Relaxed structures from a DFT study of the (11-21)[1-100] symmetric tilt grain boundary in hcp Ti

They can include metastable forms and reference structures, such as a clean host or a free molecule. Learned potentials proposed many of the starting structures, and made any amorphous part.

One form of the boundary (Ti36), relaxed in r2SCAN:
{"group": "P2_1/c", "cell": {"a": 5.085, "b": 25.095, "c": 5.489, "beta": 117.59}, "sites": [["Ti", "4e", 0.0431, 0.2127, 0.3467], ["Ti", "4e", 0.1407, 0.0941, 0.5917], ["Ti", "4e", 0.1513, 0.1786, 0.9189], ["Ti", "4e", 0.214, 0.5134, 0.2851], ["Ti", "4e", 0.2248, 0.072, 0.1299], ["Ti", "4e", 0.3122, 0.6239, 0.437], ["Ti", "4e", 0.325, 0.5431, 0.8329], ["Ti", "4e", 0.4293, 0.6532, 0.9867], ["Ti", "4e", 0.4701, 0.7426, 0.6824]]}

The boundary's supercell (Ti108), relaxed in r2SCAN:
108
Lattice="7.6272 4.865 0 -7.6272 4.865 0 0 0 25.0954" pbc="T T T"
Ti 1.112 0.911 0.389
Ti -1.43 5.776 0.389
Ti 3.654 5.776 0.389
Ti -4.778 3.585 1.124
Ti 0.307 3.585 1.124
Ti 5.392 3.585 1.124
Ti -1.599 1.598 1.758
Ti -4.141 6.463 1.758
Ti 0.944 6.463 1.758
Ti -2.507 4.382 2.612
Ti 2.578 4.381 2.612
Ti 0.036 9.246 2.612
Ti 1.298 2.09 3.356
Ti -1.245 6.955 3.356
Ti 3.84 6.956 3.355
Ti -5.059 4.523 3.746
Ti 0.026 4.523 3.745
Ti 5.111 4.523 3.745
Ti -1.236 1.949 4.489
Ti -3.779 6.814 4.489
Ti 1.306 6.814 4.489
Ti -2.869 4.03 5.344
Ti 2.216 4.03 5.344
Ti -0.327 8.896 5.343
Ti 1.576 1.156 5.977
Ti -0.967 6.021 5.976
Ti 4.118 6.021 5.976
Ti -5.246 3.347 6.712
Ti -0.161 3.347 6.712
Ti 4.924 3.347 6.712
Ti -1.114 0.771 7.454
Ti -3.656 5.636 7.454
Ti 1.428 5.636 7.454
Ti -2.722 3.015 8.024
Ti 2.363 3.014 8.024
Ti -0.18 7.88 8.024
Ti -6.182 5.263 8.744
Ti -1.098 5.263 8.744
Ti 3.987 5.263 8.744
Ti -0.269 2.6 9.487
Ti -2.812 7.465 9.487
Ti 2.273 7.465 9.487
Ti -3.548 4.701 10.162
Ti 1.537 4.7 10.162
Ti 6.622 4.701 10.161
Ti -2.718 2.038 10.906
Ti 2.367 2.038 10.906
Ti -0.176 6.903 10.906
Ti -6.179 4.286 11.626
Ti -1.094 4.286 11.626
Ti 3.991 4.286 11.626
Ti -0.159 1.665 12.193
Ti -2.701 6.53 12.193
Ti 2.383 6.53 12.193
Ti -3.654 3.955 12.937
Ti 1.43 3.954 12.937
Ti -1.112 8.819 12.937
Ti -5.392 6.145 13.672
Ti -0.307 6.145 13.671
Ti 4.778 6.145 13.671
Ti -0.944 3.267 14.306
Ti 4.141 3.267 14.306
Ti 1.599 8.132 14.306
Ti -0.036 0.484 15.16
Ti -2.578 5.349 15.16
Ti 2.507 5.348 15.16
Ti -3.84 2.774 15.903
Ti 1.245 2.775 15.903
Ti -1.298 7.64 15.903
Ti -5.111 5.207 16.293
Ti -0.026 5.207 16.293
Ti 5.059 5.208 16.293
Ti -1.306 2.916 17.037
Ti 3.779 2.916 17.037
Ti 1.236 7.781 17.037
Ti 0.327 0.835 17.891
Ti -2.216 5.7 17.892
Ti 2.869 5.7 17.891
Ti -4.118 3.709 18.524
Ti 0.967 3.709 18.524
Ti -1.576 8.575 18.524
Ti -2.381 1.518 19.26
Ti -4.924 6.383 19.259
Ti 0.161 6.383 19.26
Ti -1.428 4.094 20.002
Ti 3.656 4.094 20.002
Ti 1.114 8.959 20.002
Ti 0.18 1.85 20.571
Ti -2.363 6.716 20.571
Ti 2.722 6.716 20.572
Ti -3.987 4.467 21.291
Ti 1.098 4.467 21.291
Ti 6.182 4.467 21.291
Ti -2.273 2.265 22.035
Ti 2.812 2.265 22.035
Ti 0.269 7.13 22.035
Ti -6.622 5.029 22.709
Ti -1.537 5.03 22.709
Ti 3.548 5.029 22.71
Ti 0.176 2.827 23.453
Ti -2.367 7.692 23.453
Ti 2.718 7.692 23.453
Ti -3.991 5.444 24.173
Ti 1.094 5.444 24.174
Ti 6.179 5.444 24.173
Ti -2.383 3.2 24.741
Ti 2.701 3.2 24.74
Ti 0.159 8.065 24.741

The cleaved cell (Ti36, net moment 2.6 μB), relaxed in r2SCAN:
36
Lattice="5.0848 0 0 2.5424 4.865 0 0 0 38.0954" pbc="T T F"
Ti 1.598 2.327 7.051
Ti 4.64 4.257 7.633
Ti 4.02 1.605 8.24
Ti 2.383 3.9 9.022
Ti 1.508 1.247 9.592
Ti 4.867 3.455 10.288
Ti 4.04 0.804 11.048
Ti 2.316 2.998 11.744
Ti 1.477 0.352 12.418
Ti 4.864 2.583 13.136
Ti 6.592 4.762 13.819
Ti 2.341 2.097 14.556
Ti 4.008 4.321 15.258
Ti 4.91 1.68 15.89
Ti 6.515 3.965 16.604
Ti 2.256 1.298 17.331
Ti 4.103 3.344 17.955
Ti 5.019 0.552 18.812
Ti 6.307 2.834 19.537
Ti 2.494 0.404 19.975
Ti 3.753 2.979 20.688
Ti 5.366 0.889 21.554
Ti 6.051 3.72 22.175
Ti 2.701 1.542 22.893
Ti 3.641 4.112 23.643
Ti 5.283 1.891 24.25
Ti 6.174 4.53 24.931
Ti 2.763 2.287 25.711
Ti 0.996 0.132 26.362
Ti 5.296 2.825 27.054
Ti 3.611 0.58 27.854
Ti 2.767 3.224 28.506
Ti 1.111 1.015 29.061
Ti 5.279 3.57 29.867
Ti 3.329 1.379 30.492
Ti 2.846 4.329 31.045

The cleaved cell (Ti36, net moment 2.7 μB), relaxed in r2SCAN:
36
Lattice="5.0848 0 0 2.5424 4.865 0 0 0 38.0954" pbc="T T F"
Ti 2.222 4.084 7.042
Ti 1.732 1.145 7.62
Ti 4.88 3.351 8.24
Ti 3.973 0.779 9.025
Ti 2.319 3.003 9.582
Ti 1.483 0.36 10.269
Ti 4.836 2.581 11.034
Ti 6.612 4.724 11.728
Ti 2.344 2.056 12.438
Ti 3.997 4.301 13.16
Ti 4.905 1.666 13.777
Ti 6.52 3.947 14.499
Ti 2.248 1.278 15.226
Ti 4.115 3.308 15.859
Ti 5.029 0.52 16.713
Ti 6.318 2.805 17.442
Ti 2.501 0.371 17.863
Ti 3.763 2.948 18.591
Ti 5.385 0.866 19.452
Ti 6.056 3.71 20.079
Ti 2.7 1.522 20.8
Ti 3.646 4.093 21.544
Ti 5.28 1.868 22.141
Ti 6.167 4.507 22.84
Ti 2.772 2.292 23.6
Ti 1.02 0.133 24.277
Ti 5.276 2.796 24.962
Ti 3.613 0.539 25.709
Ti 2.781 3.2 26.356
Ti 1.05 1.015 27.049
Ti 5.299 3.656 27.838
Ti 3.574 1.451 28.518
Ti 2.701 4.107 29.075
Ti 1.072 1.805 29.87
Ti 5.542 4.463 30.483
Ti 3.495 2.537 31.053
